Relaxed surfaces of CuGeMg (P4/nmm)

Miller indices refer to the conventional cell with roughly a = 3.9 Å, c = 6.3 Å. A slab's termination, or an adsorbate's site, needn't be the most stable one. Unless it was free, the lattice is the bulk crystal's, which may come from another functional.

A (001) slab (4 Cu, 4 Ge and 4 Mg atoms), relaxed in PBE:
12
Lattice="3.9969 0 0 0 3.9969 0 0 0 24.725" pbc="T T F"
Mg 2.998 2.998 7.254
Ge 0.999 0.999 7.524
Cu 2.998 0.999 9.207
Cu 0.999 2.998 9.207
Ge 2.998 2.998 10.742
Mg 0.999 0.999 11.218
Mg 2.998 2.998 13.507
Ge 0.999 0.999 13.983
Cu 2.998 0.999 15.518
Cu 0.999 2.998 15.518
Ge 2.998 2.998 17.201
Mg 0.999 0.999 17.471

A (001) slab with H added as an adsorbate (8 Cu, 8 Ge, 1 H and 8 Mg atoms), relaxed in PBE with the first 16 atoms held:
25
Lattice="3.9969 3.9969 0 -3.9969 3.9969 0 0 0 24.725" pbc="T T F"
Mg -0.999 2.998 6.004
Mg 2.998 2.998 6.004
Ge 0.999 0.999 6.274
Ge 0.999 4.996 6.274
Cu -0.999 0.999 7.957
Cu -2.998 2.998 7.957
Cu 0.999 2.998 7.957
Cu -0.999 4.996 7.957
Ge -0.999 2.998 9.492
Ge 2.998 2.998 9.492
Mg 0.999 0.999 9.968
Mg 0.999 4.996 9.968
Mg -0.999 2.998 12.257
Mg 2.998 2.998 12.257
Ge 0.999 0.999 12.733
Ge 0.999 4.996 12.733
Cu -1 1.102 14.303
Cu -2.895 2.997 14.303
Cu 0.896 2.998 14.303
Cu -0.999 4.893 14.303
Ge 2.999 2.999 15.687
Mg 1 1 16.187
Ge -0.999 2.998 16.18
Mg 0.999 4.996 16.188
H 2.998 2.998 17.302
